Relaxed point defects in BaSiO3 (P212121)

Each is one defect in a periodic cell, named by the atoms that it adds and removes. Nearby atoms may have rearranged, and its site needn't be the most stable one. Unless it was free, the lattice is the bulk crystal's, which may come from another functional.

Ni in place of one Si atom (Ba16NiO48Si15, charge -3, atomic moments summing to 1 μB), relaxed in r2SCAN:
80
Lattice="9.1779 -5.6175 0 -9.1779 -5.6175 0 0 0 -12.4751" pbc="T T T"
O 6.093 -7.263 -11.957
O -3.163 -7.236 -11.894
O 1.479 -1.667 -11.922
Si -1.476 -7.214 -11.638
Si -6.107 -7.293 -11.479
Si -1.485 -1.68 -11.515
O -1.166 -8.772 -11.351
O 1.503 -7.317 -11.423
Si 3.108 -7.3 -11.44
O 3.578 -8.842 -11.261
O -1.207 -3.116 -10.863
O 3.424 -3.124 -10.902
Ba 1.111 -9.966 -10.816
Ba 5.699 -4.499 -10.815
Ba 1.05 -4.746 -10.721
Ba -3.508 -4.574 -10.72
O 7.993 -6.084 -10.507
O -1.28 -6.235 -10.371
O -5.838 -6.114 -10.424
O 3.673 -6.246 -10.34
O -3.387 -9.112 -8.332
O 1.177 -9.066 -8.303
O -3.448 -3.448 -8.3
O 1.207 -3.386 -8.263
Ba -5.655 -7.47 -8.166
Ba -1.035 -1.825 -8.199
Ba -1.047 -7.413 -8.099
Ba 3.545 -7.373 -8.034
O 1.154 -6.029 -7.552
O -3.412 -6.076 -7.509
O -7.99 -6.063 -7.435
O 5.815 -6.093 -7.416
Si 1.493 -10.134 -7.162
Si -3.108 -4.537 -7.186
Si 1.48 -4.51 -7.17
Si 6.103 -4.542 -7.167
O -1.46 -10.026 -6.794
O 3.105 -4.477 -6.783
O -6.068 -4.402 -6.782
O -1.481 -4.42 -6.84
O 0.816 -9.673 -5.706
O -3.761 -4.138 -5.709
O 0.798 -4.104 -5.704
O 5.412 -4.075 -5.723
Si 3.79 -3.951 -5.357
Si -0.829 -3.932 -5.381
Si -0.805 -9.553 -5.338
Si -5.373 -3.946 -5.338
O -1.099 -2.364 -5.187
O 3.481 -2.389 -5.17
O -1.145 -8.006 -5.101
O 3.568 -7.998 -5.113
Ba -3.372 -6.672 -4.456
Ba 1.245 -6.74 -4.49
Ba 1.241 -1.053 -4.521
Ba 5.876 -6.651 -4.398
O -5.712 -4.974 -4.162
O 3.494 -4.962 -4.161
O 8.064 -4.969 -4.161
O -1.211 -4.937 -4.204
O 1.174 -8.07 -2.398
O 1.186 -2.055 -2.169
O 5.592 -7.785 -2.088
O -3.489 -7.749 -2.102
Ba -1.071 -9.216 -1.778
Ba -1.163 -4.117 -1.672
Ba 3.234 -3.945 -1.719
Ba -5.934 -3.775 -1.729
Ni 0.893 -6.522 -1.378
O 5.727 -5.213 -1.163
O -3.603 -5.201 -1.112
O -8.168 -5.217 -1.031
Si -3.819 -6.771 -0.874
Si 5.356 -6.752 -0.885
Si 0.799 -1.184 -0.883
O 1.12 -4.731 -0.75
O -0.97 -6.657 -0.589
O -5.428 -7.013 -0.496
O 3.74 -6.813 -0.464
O -0.791 -1.51 -0.536

Ni in place of one Si atom (Ba16NiO48Si15, charge -1, atomic moments summing to 2.8 μB), loosely relaxed in r2SCAN:
80
Lattice="9.1779 -5.6175 0 -9.1779 -5.6175 0 0 0 -12.4751" pbc="T T T"
O -3.173 -7.212 -11.896
O 6.067 -7.213 -11.945
O 1.454 -1.614 -11.935
O 1.491 -7.252 -11.707
Si -1.511 -7.251 -11.601
Si -6.115 -7.287 -11.526
Si 3.122 -7.299 -11.495
Si -1.499 -1.672 -11.54
O -1.189 -8.802 -11.323
O 3.493 -8.847 -11.263
O -1.204 -3.175 -11.069
O 3.39 -3.186 -11.13
Ba 1.068 -10.085 -10.77
Ba -3.532 -4.589 -10.677
Ba 1.054 -4.631 -10.742
Ba 5.665 -4.53 -10.75
O 7.988 -6.152 -10.454
O -5.83 -6.185 -10.4
O -1.233 -6.235 -10.387
O 3.52 -6.243 -10.35
O -3.403 -9.086 -8.324
O 1.193 -9.068 -8.326
O -3.399 -3.436 -8.294
O 1.199 -3.448 -8.317
Ba -5.649 -7.427 -8.084
Ba -1.05 -7.402 -8.061
Ba -1.035 -1.805 -8.114
Ba 3.563 -7.383 -8.005
O -3.41 -6.057 -7.49
O 1.184 -6.059 -7.483
O -7.99 -6.052 -7.426
O 5.819 -6.066 -7.425
Si 1.499 -10.12 -7.163
Si -3.094 -4.522 -7.162
Si 1.496 -4.52 -7.171
Si 6.101 -4.514 -7.158
O -1.462 -9.99 -6.783
O -6.059 -4.399 -6.783
O -1.471 -4.445 -6.787
O 3.118 -4.441 -6.784
O 0.829 -9.647 -5.708
O -3.76 -4.107 -5.693
O 0.821 -4.085 -5.71
O 5.416 -4.068 -5.703
Si -0.791 -9.546 -5.326
Si 3.794 -3.953 -5.341
Si -5.38 -3.947 -5.33
Si -0.8 -3.946 -5.343
O 3.531 -8.005 -5.079
O -1.096 -2.386 -5.13
O 3.488 -2.398 -5.099
O -1.11 -8.002 -5.037
Ba -3.359 -6.675 -4.467
Ba 1.266 -6.689 -4.507
Ba 1.238 -1.052 -4.495
Ba 5.869 -6.667 -4.434
O -5.712 -4.98 -4.155
O 3.485 -4.978 -4.154
O 8.083 -4.98 -4.16
O -1.125 -4.959 -4.148
O 1.157 -7.903 -2.277
O -3.502 -7.753 -2.08
O -3.539 -2.192 -2.081
O 1.154 -2.113 -2.129
Ba -1.203 -9.352 -1.784
Ba -5.868 -3.847 -1.752
Ba 3.363 -3.829 -1.783
Ba -1.232 -3.975 -1.699
O 5.711 -5.209 -1.209
O -8.14 -5.187 -1.113
O -3.549 -5.178 -1.129
O 1.165 -4.955 -1.092
Si -3.818 -6.738 -0.88
Ni 0.912 -6.728 -0.946
Si 5.371 -6.75 -0.911
Si 0.787 -1.143 -0.913
O -0.959 -6.739 -0.581
O -0.82 -1.372 -0.551
O -5.44 -6.895 -0.52
O 3.749 -6.823 -0.504

Ni in place of one Si atom (Ba16NiO48Si15, charge +1, atomic moments summing to 0.9 μB), loosely relaxed in r2SCAN:
80
Lattice="9.1779 -5.6175 0 -9.1779 -5.6175 0 0 0 -12.4751" pbc="T T T"
O -2.972 -7.043 -12.056
O 6.072 -7.285 -11.973
O -0.624 -8.299 -11.942
O 1.519 -1.344 -11.912
Si -1.372 -6.84 -11.689
Si -6.048 -7.245 -11.589
O 3.35 -8.829 -11.509
Si -1.518 -1.535 -11.514
Si 3.162 -7.225 -11.422
O 1.556 -6.882 -11.423
O 3.315 -3.197 -11.308
O -1.175 -2.908 -10.766
Ba 5.492 -4.549 -10.713
Ba -3.561 -4.398 -10.658
O 7.882 -5.852 -10.595
Ba 0.948 -4.424 -10.625
Ba 1.122 -10.125 -10.524
O -5.64 -6.214 -10.435
O 3.755 -6.419 -10.169
O -1.317 -6.177 -10.241
O -3.476 -9.062 -8.375
O -3.528 -3.439 -8.273
O 1.147 -3.311 -8.276
O 1.222 -8.856 -8.178
Ba -1.098 -1.678 -8.204
Ba -5.597 -7.266 -8.02
O -7.997 -5.892 -8
Ba -1.05 -7.296 -7.91
Ba 3.48 -7.309 -7.786
O -3.321 -5.985 -7.262
O 5.732 -6.015 -7.342
O 1.139 -5.872 -7.298
Si 1.484 -10.132 -7.24
Si 6.034 -4.451 -7.169
Si -3.131 -4.403 -7.061
Si 1.451 -4.315 -7.074
O -1.508 -9.958 -6.899
O -6.092 -4.546 -6.775
O 3.069 -4.161 -6.722
O -1.538 -4.063 -6.701
O 0.762 -10.027 -5.757
O 5.393 -3.898 -5.73
O -3.851 -3.963 -5.628
O 0.772 -3.808 -5.636
Si -0.828 -9.68 -5.405
Si -5.484 -4.045 -5.3
Si -0.836 -3.887 -5.208
Si 3.799 -3.923 -5.249
O -0.997 -8.124 -5.065
O 3.268 -8.154 -4.979
Ba 1.177 -6.63 -4.551
O 3.469 -2.494 -4.615
Ba 5.715 -6.771 -4.475
O -1.176 -2.502 -4.487
Ba -3.326 -6.737 -4.432
O -1.084 -5.148 -4.252
O 7.906 -5.117 -4.29
O -5.72 -5.146 -4.173
O 3.531 -5.142 -4.24
Ba 1.214 -1.132 -4.224
O 0.703 -7.974 -2.257
O -3.442 -7.986 -2.053
O 5.443 -7.868 -2.03
Ba -1.436 -3.812 -1.96
Ba -1.279 -9.698 -1.91
O 1.877 -7.186 -1.896
Ba 3.512 -3.905 -1.881
Ba -5.839 -4.005 -1.817
O 1.126 -2.623 -1.807
O -8.104 -5.538 -1.687
O -3.513 -5.322 -1.585
O 5.772 -5.279 -1.271
Si -3.749 -6.798 -1.026
Si 5.314 -6.761 -0.885
Si 0.809 -1.311 -0.934
O -5.35 -6.88 -0.578
Ni 0.729 -7.408 -0.481
O -0.801 -1.371 -0.525
O 3.769 -6.533 -0.336
O -0.609 -5.91 -0.338

Mn in place of one Si atom (Ba16MnO48Si15, charge +3, atomic moments summing to 1.8 μB), loosely relaxed in r2SCAN:
80
Lattice="9.1779 -5.6175 0 -9.1779 -5.6175 0 0 0 -12.4751" pbc="T T T"
O 6.007 -7.261 -11.993
O -3.08 -7.201 -11.902
O 1.418 -7.157 -11.878
O 1.504 -1.374 -11.944
Si -6.058 -7.253 -11.615
Si -1.546 -1.673 -11.593
Si -1.48 -7.328 -11.515
Si 3.101 -7.317 -11.537
O -1.116 -8.868 -11.363
O -1.167 -3.211 -11.359
O 3.337 -3.21 -11.401
O 3.299 -8.863 -11.22
Ba -3.507 -4.535 -10.677
Ba 5.598 -4.539 -10.729
Ba 1.047 -4.455 -10.62
Ba 1.01 -10.283 -10.469
O -1.113 -6.26 -10.399
O 7.867 -6.25 -10.4
O -5.673 -6.246 -10.435
O 3.376 -6.216 -10.425
O -3.401 -9.015 -8.373
O -3.414 -3.413 -8.291
O 1.128 -3.342 -8.301
O 1.254 -8.875 -8.16
Ba -5.58 -7.258 -8.061
Ba 3.536 -7.355 -8.019
Ba -1.091 -1.683 -8.028
Ba -0.986 -7.297 -7.947
O -8.006 -5.904 -7.88
O -3.292 -6.001 -7.369
O 5.692 -5.958 -7.367
O 1.264 -5.902 -7.308
Si 1.515 -10.122 -7.189
Si 6.06 -4.409 -7.165
Si -3.059 -4.436 -7.11
Si 1.501 -4.327 -7.097
O -1.488 -9.991 -6.83
O -6.059 -4.581 -6.756
O -1.462 -4.203 -6.709
O 3.107 -4.073 -6.747
O 0.802 -9.946 -5.706
O -3.779 -4.018 -5.67
O 5.422 -3.85 -5.728
O 0.827 -3.865 -5.643
Si -0.796 -9.634 -5.36
Si -5.404 -4.02 -5.329
Si 3.823 -3.887 -5.27
Si -0.779 -3.924 -5.222
O -0.96 -8.061 -5.089
O 3.38 -8.099 -5.118
Ba 1.277 -6.643 -4.584
O -1.14 -2.48 -4.638
O 3.513 -2.473 -4.59
Ba 5.779 -6.727 -4.514
Ba -3.249 -6.727 -4.443
O 3.546 -5.118 -4.279
O -1.021 -5.13 -4.194
O 7.948 -5.027 -4.2
Ba 1.241 -1.083 -4.246
O -5.65 -5.047 -4.129
O -3.581 -2.22 -2.128
O 1.083 -7.97 -2.047
O -3.376 -7.84 -2.032
Ba -1.363 -3.734 -1.929
Ba 3.474 -3.739 -1.929
O 1.058 -2.428 -1.905
Ba -1.322 -9.684 -1.775
Ba -5.743 -4.054 -1.726
O -8.07 -5.376 -1.607
O 1.186 -5.307 -1.422
O -3.395 -5.222 -1.19
O 5.592 -5.247 -1.21
Mn 0.805 -6.802 -0.961
Si 5.298 -6.798 -0.951
Si -3.717 -6.762 -0.903
Si 0.779 -1.179 -0.942
O 3.675 -6.942 -0.566
O -5.356 -6.815 -0.591
O -0.854 -6.803 -0.576
O -0.837 -1.126 -0.531

Mn in place of one Si atom (Ba16MnO48Si15, charge +1, atomic moments summing to 1.9 μB), loosely relaxed in r2SCAN:
80
Lattice="9.1779 -5.6175 0 -9.1779 -5.6175 0 0 0 -12.4751" pbc="T T T"
O 6.024 -7.19 -11.957
O -3.087 -7.197 -11.931
O 1.479 -1.537 -11.934
O 1.445 -7.219 -11.835
Si -6.074 -7.3 -11.581
Si -1.529 -1.682 -11.58
Si -1.476 -7.32 -11.537
Si 3.115 -7.323 -11.512
O -1.205 -3.236 -11.356
O 3.392 -3.245 -11.377
O -1.171 -8.865 -11.276
O 3.388 -8.866 -11.211
Ba -3.518 -4.59 -10.672
Ba 5.62 -4.571 -10.682
Ba 1.046 -4.522 -10.688
Ba 1.038 -10.25 -10.625
O -5.747 -6.292 -10.383
O 7.948 -6.279 -10.385
O -1.146 -6.247 -10.406
O 3.405 -6.236 -10.383
O -3.388 -9.031 -8.321
O 1.204 -9.037 -8.29
O -3.394 -3.428 -8.309
O 1.172 -3.422 -8.329
Ba -1.024 -7.378 -8.012
Ba 3.539 -7.399 -8.005
Ba -5.621 -7.331 -7.986
Ba -1.074 -1.728 -7.992
O -8 -6.034 -7.477
O -3.356 -6.028 -7.438
O 1.215 -6.005 -7.395
O 5.755 -6.014 -7.432
Si 6.082 -4.47 -7.154
Si 1.5 -10.117 -7.147
Si -3.075 -4.478 -7.143
Si 1.502 -4.445 -7.146
O -1.473 -10.01 -6.778
O -6.054 -4.439 -6.77
O -1.46 -4.341 -6.762
O 3.119 -4.288 -6.78
O 0.825 -9.692 -5.686
O -3.759 -4.052 -5.687
O 0.831 -3.983 -5.692
O 5.414 -4.004 -5.698
Si -0.798 -9.561 -5.321
Si -5.383 -3.955 -5.322
Si -0.786 -3.931 -5.296
Si 3.797 -3.93 -5.305
O -1.083 -8.005 -5.063
O 3.478 -8.02 -5.083
O -1.116 -2.41 -4.921
O 3.496 -2.412 -4.888
Ba 1.262 -6.667 -4.596
Ba -3.317 -6.674 -4.463
Ba 5.803 -6.672 -4.487
Ba 1.237 -1.038 -4.438
O -1.062 -5.03 -4.164
O 3.49 -5.041 -4.193
O -5.682 -4.992 -4.142
O 8.048 -4.982 -4.15
O 1.144 -7.874 -2.149
O -3.464 -7.81 -2.067
O -3.536 -2.188 -2.095
O 1.086 -2.19 -2.054
Ba -1.304 -3.747 -1.858
Ba 3.405 -3.73 -1.884
Ba -1.304 -9.569 -1.744
Ba -5.761 -3.968 -1.74
O 1.132 -5.199 -1.329
O -8.075 -5.187 -1.233
O -3.421 -5.206 -1.216
O 5.605 -5.209 -1.225
Mn 0.86 -6.78 -0.945
Si 5.322 -6.757 -0.93
Si -3.753 -6.741 -0.911
Si 0.787 -1.108 -0.911
O -0.845 -6.874 -0.578
O 3.699 -6.905 -0.536
O -5.381 -6.792 -0.542
O -0.841 -1.173 -0.539

Mn in place of one Si atom (Ba16MnO48Si15, charge -1, atomic moments summing to 3.8 μB), loosely relaxed in r2SCAN:
80
Lattice="9.1779 -5.6175 0 -9.1779 -5.6175 0 0 0 -12.4751" pbc="T T T"
O 6.073 -7.258 -11.926
O -3.126 -7.111 -11.906
O 1.456 -1.526 -11.894
O 1.511 -7.267 -11.702
O -1.123 -8.701 -11.565
Si -6.112 -7.329 -11.542
Si 3.132 -7.317 -11.474
Si -1.486 -7.131 -11.525
Si -1.495 -1.655 -11.498
O 3.313 -3.277 -11.287
O 3.503 -8.864 -11.23
O -1.156 -3.126 -10.964
Ba 1.054 -10.033 -10.767
Ba 5.66 -4.476 -10.78
Ba -3.511 -4.553 -10.695
O 7.955 -6.085 -10.454
Ba 0.987 -4.74 -10.513
O -5.745 -6.289 -10.382
O 3.538 -6.248 -10.341
O -1.329 -6.339 -10.131
O -3.388 -9.085 -8.352
O 1.162 -9.052 -8.301
O -3.464 -3.461 -8.313
O 1.223 -3.321 -8.261
Ba -1.04 -1.749 -8.098
Ba -5.648 -7.361 -8.006
Ba 3.553 -7.36 -7.994
Ba -1.057 -7.353 -7.846
O 1.206 -5.947 -7.697
O -7.996 -6.037 -7.392
O 5.803 -6.047 -7.363
O -3.435 -6.049 -7.332
Si 1.509 -4.464 -7.179
Si 6.095 -4.485 -7.155
Si 1.479 -10.102 -7.137
Si -3.125 -4.488 -7.137
O -1.469 -9.962 -6.765
O -6.074 -4.363 -6.772
O -1.49 -4.371 -6.838
O 3.116 -4.412 -6.753
O 0.81 -9.641 -5.68
O 0.795 -4.165 -5.714
O -3.775 -3.994 -5.686
O 5.418 -3.961 -5.728
Si -0.821 -3.939 -5.373
Si -0.805 -9.565 -5.287
Si -5.401 -3.916 -5.314
Si 3.809 -3.945 -5.311
O -1.05 -2.372 -5.132
O 3.474 -7.99 -5.032
O 3.441 -2.423 -4.978
O -1.131 -8.038 -4.934
Ba 5.846 -6.702 -4.456
Ba -3.384 -6.651 -4.399
Ba 1.23 -1.033 -4.41
Ba 1.252 -6.642 -4.318
O -5.701 -4.994 -4.171
O -1.24 -4.959 -4.221
O 3.591 -5.033 -4.167
O 8.064 -5.049 -4.17
O 1.164 -8.068 -2.195
O -3.519 -2.188 -2.073
O -3.447 -7.817 -2.033
O 1.101 -5.266 -2.013
O 1.127 -2.225 -2.04
Ba -1.215 -9.445 -1.812
Ba -1.222 -3.952 -1.792
Ba -5.863 -3.86 -1.762
Ba 3.321 -3.901 -1.814
O -3.55 -5.208 -1.267
O -8.134 -5.245 -1.219
O 5.711 -5.222 -1.153
Mn 0.881 -6.732 -1.003
Si 5.378 -6.769 -0.888
Si -3.807 -6.743 -0.899
Si 0.781 -1.168 -0.89
O -5.424 -6.903 -0.531
O 3.755 -6.845 -0.488
O -0.827 -1.365 -0.516
O -0.82 -6.184 -0.216

Mn in place of one Si atom (Ba16MnO48Si15, charge -3, atomic moments summing to 4.1 μB), loosely relaxed in r2SCAN:
80
Lattice="9.1779 -5.6175 0 -9.1779 -5.6175 0 0 0 -12.4751" pbc="T T T"
O 6.093 -7.275 -11.953
O -3.182 -7.262 -11.889
O 1.474 -1.635 -11.89
O 1.505 -7.281 -11.61
Si -1.499 -7.228 -11.641
Si -6.111 -7.278 -11.454
Si 3.11 -7.298 -11.475
Si -1.487 -1.676 -11.496
O -1.172 -8.768 -11.291
O 3.545 -8.845 -11.294
Ba 1.104 -9.989 -10.802
Ba 5.675 -4.494 -10.832
O -1.203 -3.095 -10.813
O 3.413 -3.094 -10.834
Ba -3.515 -4.556 -10.728
Ba 1.058 -4.717 -10.584
O 7.976 -6.062 -10.506
O -1.281 -6.208 -10.409
O -5.83 -6.086 -10.417
O 3.623 -6.27 -10.335
O -3.373 -9.12 -8.374
O 1.187 -9.036 -8.306
O -3.47 -3.444 -8.311
Ba -5.651 -7.457 -8.162
O 1.212 -3.314 -8.194
Ba -1.044 -1.799 -8.175
Ba -1.055 -7.411 -8.117
Ba 3.541 -7.359 -7.995
O 1.147 -5.982 -7.663
O -3.407 -6.077 -7.535
O -7.984 -6.041 -7.48
O 5.806 -6.081 -7.401
Si 1.497 -10.12 -7.176
Si -3.111 -4.537 -7.206
Si 1.475 -4.498 -7.163
Si 6.112 -4.527 -7.189
O -1.484 -4.412 -6.869
O -1.45 -10.022 -6.818
O 3.1 -4.497 -6.775
O -6.067 -4.39 -6.787
O 5.427 -4.006 -5.765
O 0.819 -9.694 -5.712
O -3.76 -4.155 -5.724
O 0.779 -4.177 -5.688
Si -0.801 -9.551 -5.356
Si 3.811 -3.963 -5.366
Si -0.849 -3.947 -5.393
Si -5.366 -3.965 -5.337
O -1.077 -2.368 -5.215
O -1.133 -8.005 -5.117
O 3.588 -8.024 -5.067
O 3.447 -2.419 -5.135
Ba 1.282 -6.758 -4.493
Ba -3.37 -6.694 -4.468
Ba 1.23 -1.064 -4.535
Ba 5.88 -6.654 -4.407
O -5.707 -5.012 -4.177
O 3.594 -5.006 -4.186
O 8.055 -4.966 -4.179
O -1.301 -4.927 -4.225
O 1.143 -8.066 -2.345
O 1.18 -2.055 -2.152
O -3.523 -7.771 -2.099
O -3.561 -2.194 -2.088
Ba -1.105 -9.268 -1.787
Ba 3.199 -3.935 -1.781
Ba -5.925 -3.801 -1.762
Ba -1.131 -4.119 -1.693
Mn 1.022 -6.493 -1.224
O 5.762 -5.229 -1.184
O -3.595 -5.221 -1.11
O -8.173 -5.218 -1.027
Si -3.834 -6.788 -0.871
Si 5.384 -6.763 -0.899
Si 0.799 -1.184 -0.864
O -0.991 -6.737 -0.617
O 1.146 -4.682 -0.59
O -5.441 -7.017 -0.479
O 3.768 -6.798 -0.478
O -0.79 -1.519 -0.518

Mn in place of one Si atom (Ba16MnO48Si15, charge -2, atomic moments summing to 4.6 μB), loosely relaxed in r2SCAN:
80
Lattice="9.1779 -5.6175 0 -9.1779 -5.6175 0 0 0 -12.4751" pbc="T T T"
O 6.071 -7.339 -11.945
O -3.192 -7.247 -11.871
O 1.444 -1.663 -11.876
Si -1.519 -7.212 -11.583
Si -6.118 -7.347 -11.51
O 1.528 -7.14 -11.534
Si -1.504 -1.724 -11.504
Si 3.141 -7.298 -11.405
O -1.154 -8.763 -11.332
O 3.46 -8.867 -11.208
O 3.358 -3.267 -11.165
O -1.169 -3.175 -10.91
Ba 5.69 -4.509 -10.795
Ba 1.061 -10.049 -10.716
Ba -3.54 -4.565 -10.703
O 7.952 -6.135 -10.483
Ba 1.022 -4.694 -10.515
O -5.804 -6.257 -10.378
O 3.682 -6.276 -10.284
O -1.305 -6.235 -10.316
O -3.383 -9.083 -8.365
O 1.192 -8.986 -8.266
O -3.476 -3.431 -8.309
O 1.239 -3.29 -8.242
Ba -1.051 -1.759 -8.118
Ba -5.646 -7.376 -8.037
Ba -1.049 -7.357 -7.997
Ba 3.545 -7.331 -7.937
O 1.175 -5.92 -7.749
O -7.999 -5.997 -7.497
O -3.425 -6.037 -7.417
O 5.817 -6.031 -7.345
Si -3.127 -4.483 -7.161
Si 1.496 -4.46 -7.182
Si 6.113 -4.468 -7.161
Si 1.49 -10.085 -7.147
O -1.494 -4.357 -6.855
O -1.451 -9.945 -6.788
O -6.068 -4.387 -6.759
O 3.108 -4.445 -6.758
O 5.423 -3.917 -5.752
O 0.82 -9.68 -5.679
O 0.782 -4.152 -5.72
O -3.77 -4.034 -5.695
Si -0.833 -3.919 -5.387
Si -0.794 -9.509 -5.313
Si -5.39 -3.915 -5.308
Si 3.813 -3.922 -5.339
O -1.056 -2.347 -5.165
O -1.1 -7.959 -5.056
O 3.505 -7.98 -5.057
O 3.42 -2.391 -5.072
Ba -3.374 -6.662 -4.464
Ba 1.219 -1.011 -4.463
Ba 5.866 -6.655 -4.414
Ba 1.271 -6.592 -4.251
O -5.687 -4.984 -4.156
O 3.631 -4.984 -4.169
O -1.269 -4.918 -4.224
O 8.032 -4.945 -4.161
O 1.109 -8.2 -2.338
O -3.5 -7.749 -2.074
O -3.588 -2.199 -2.093
O 1.183 -2.056 -2.094
O 1.163 -5.12 -2.013
Ba -1.152 -9.31 -1.759
Ba 3.315 -3.869 -1.797
Ba -1.171 -4.079 -1.738
Ba -5.928 -3.873 -1.728
O 5.735 -5.255 -1.141
O -3.559 -5.195 -1.102
Mn 1.025 -6.76 -1.005
O -8.197 -5.201 -0.958
Si -3.824 -6.754 -0.858
Si 5.363 -6.795 -0.883
Si 0.773 -1.163 -0.837
O -5.451 -6.925 -0.502
O -0.966 -6.6 -0.5
O -0.822 -1.502 -0.523
O 3.747 -6.847 -0.442

Mn in place of one Si atom (Ba16MnO48Si15, atomic moments summing to 2.8 μB), loosely relaxed in r2SCAN:
80
Lattice="9.1779 -5.6175 0 -9.1779 -5.6175 0 0 0 -12.4751" pbc="T T T"
O -3.124 -7.226 -11.939
O 6.042 -7.186 -11.949
O 1.47 -1.534 -11.935
O 1.48 -7.155 -11.682
Si -6.087 -7.287 -11.57
Si -1.487 -7.312 -11.587
Si -1.515 -1.676 -11.574
Si 3.114 -7.296 -11.456
O -1.198 -3.226 -11.316
O 3.396 -3.222 -11.335
O -1.181 -8.844 -11.227
O 3.422 -8.846 -11.171
Ba 1.061 -10.174 -10.679
Ba -3.519 -4.588 -10.687
Ba 1.067 -4.565 -10.71
Ba 5.643 -4.546 -10.712
O -1.191 -6.222 -10.452
O -5.765 -6.264 -10.382
O 7.97 -6.255 -10.396
O 3.542 -6.218 -10.351
O -3.407 -9.062 -8.32
O 1.2 -9.056 -8.298
O -3.39 -3.441 -8.311
O 1.181 -3.414 -8.326
Ba -1.039 -7.399 -8.074
Ba -5.63 -7.364 -8.006
Ba 3.559 -7.399 -8.018
Ba -1.063 -1.746 -8.017
O -3.364 -6.043 -7.457
O -7.993 -6.045 -7.435
O 1.202 -6.016 -7.44
O 5.766 -6.042 -7.403
Si -3.074 -4.497 -7.152
Si 1.499 -4.463 -7.164
Si 1.501 -10.12 -7.143
Si 6.079 -4.491 -7.15
O -1.471 -10.014 -6.795
O -6.054 -4.427 -6.77
O -1.46 -4.369 -6.766
O 3.116 -4.33 -6.783
O 0.823 -9.667 -5.69
O -3.755 -4.074 -5.693
O 0.83 -4.014 -5.702
O 5.413 -4.016 -5.696
Si -0.805 -9.547 -5.342
Si -5.375 -3.95 -5.325
Si -0.787 -3.93 -5.308
Si 3.791 -3.931 -5.315
O -1.105 -7.99 -5.112
O 3.505 -8.013 -5.081
O -1.102 -2.392 -4.989
O 3.486 -2.4 -4.955
Ba 1.253 -6.689 -4.609
Ba -3.325 -6.673 -4.467
Ba 5.824 -6.657 -4.453
Ba 1.238 -1.024 -4.455
O -1.073 -4.999 -4.151
O 3.481 -5.019 -4.182
O 8.045 -4.957 -4.161
O -5.685 -4.984 -4.144
O 1.054 -7.878 -2.283
O -3.516 -7.805 -2.087
O -3.53 -2.213 -2.078
O 1.094 -2.162 -2.077
Ba -1.291 -9.507 -1.762
Ba -5.791 -3.92 -1.752
Ba -1.248 -3.842 -1.767
Ba 3.366 -3.782 -1.831
O -8.086 -5.178 -1.215
O -3.448 -5.209 -1.207
O 5.61 -5.229 -1.24
O 1.177 -5.113 -1.073
Mn 0.899 -6.807 -0.952
Si 5.326 -6.773 -0.918
Si -3.781 -6.748 -0.914
Si 0.785 -1.105 -0.914
O -0.89 -6.956 -0.627
O 3.707 -6.92 -0.51
O -5.41 -6.794 -0.541
O -0.837 -1.198 -0.547

Mn in place of one Si atom (Ba16MnO48Si15, charge +2, atomic moments summing to 1 μB), loosely relaxed in r2SCAN:
80
Lattice="9.1779 -5.6175 0 -9.1779 -5.6175 0 0 0 -12.4751" pbc="T T T"
O 6.013 -7.257 -11.989
O -3.081 -7.206 -11.906
O 1.422 -7.164 -11.873
O 1.504 -1.376 -11.941
Si -6.059 -7.261 -11.611
Si -1.541 -1.679 -11.589
Si -1.476 -7.334 -11.526
Si 3.099 -7.324 -11.531
O -1.121 -8.877 -11.362
O -1.169 -3.223 -11.371
O 3.338 -3.217 -11.4
O 3.313 -8.868 -11.21
Ba -3.503 -4.545 -10.664
Ba 5.6 -4.55 -10.719
Ba 1.044 -4.469 -10.633
Ba 1.016 -10.28 -10.458
O -5.672 -6.257 -10.43
O -1.116 -6.272 -10.4
O 7.877 -6.265 -10.392
O 3.383 -6.223 -10.419
O -3.388 -9.004 -8.376
O -3.411 -3.405 -8.293
O 1.128 -3.353 -8.315
O 1.25 -8.876 -8.155
Ba 3.537 -7.365 -8.012
Ba -5.574 -7.256 -8.043
Ba -0.993 -7.302 -7.951
Ba -1.086 -1.681 -8.022
O -8 -5.915 -7.873
O -3.289 -5.998 -7.387
O 5.698 -5.958 -7.383
O 1.259 -5.905 -7.307
Si 1.512 -10.127 -7.19
Si 6.055 -4.408 -7.173
Si -3.064 -4.434 -7.114
Si 1.496 -4.328 -7.102
O -1.49 -9.996 -6.828
O -6.061 -4.579 -6.753
O -1.465 -4.195 -6.71
O 3.101 -4.074 -6.746
O 0.798 -9.955 -5.707
O -3.778 -4.027 -5.67
O 0.821 -3.855 -5.651
O 5.415 -3.854 -5.733
Si -0.798 -9.635 -5.359
Si -5.404 -4.011 -5.324
Si 3.818 -3.882 -5.265
Si -0.783 -3.916 -5.223
O -0.967 -8.062 -5.088
O 3.388 -8.087 -5.129
Ba 1.286 -6.641 -4.574
O -1.142 -2.475 -4.635
O 3.514 -2.46 -4.602
Ba -3.272 -6.72 -4.463
Ba 5.76 -6.72 -4.518
O 3.538 -5.113 -4.278
O -1.025 -5.125 -4.198
O 7.946 -5.021 -4.193
Ba 1.254 -1.076 -4.238
O -5.655 -5.031 -4.12
O 1.09 -7.97 -2.072
O -3.572 -2.211 -2.126
O -3.382 -7.829 -2.042
Ba -1.35 -3.743 -1.921
Ba 3.465 -3.743 -1.944
O 1.06 -2.418 -1.907
Ba -1.318 -9.672 -1.767
Ba -5.754 -4.043 -1.729
O -8.069 -5.365 -1.591
O 1.186 -5.302 -1.436
O -3.403 -5.216 -1.181
O 5.591 -5.239 -1.202
Mn 0.813 -6.805 -0.967
Si -3.719 -6.759 -0.905
Si 5.304 -6.792 -0.948
Si 0.782 -1.173 -0.941
O 3.683 -6.948 -0.558
O -5.357 -6.819 -0.588
O -0.856 -6.81 -0.581
O -0.834 -1.125 -0.526
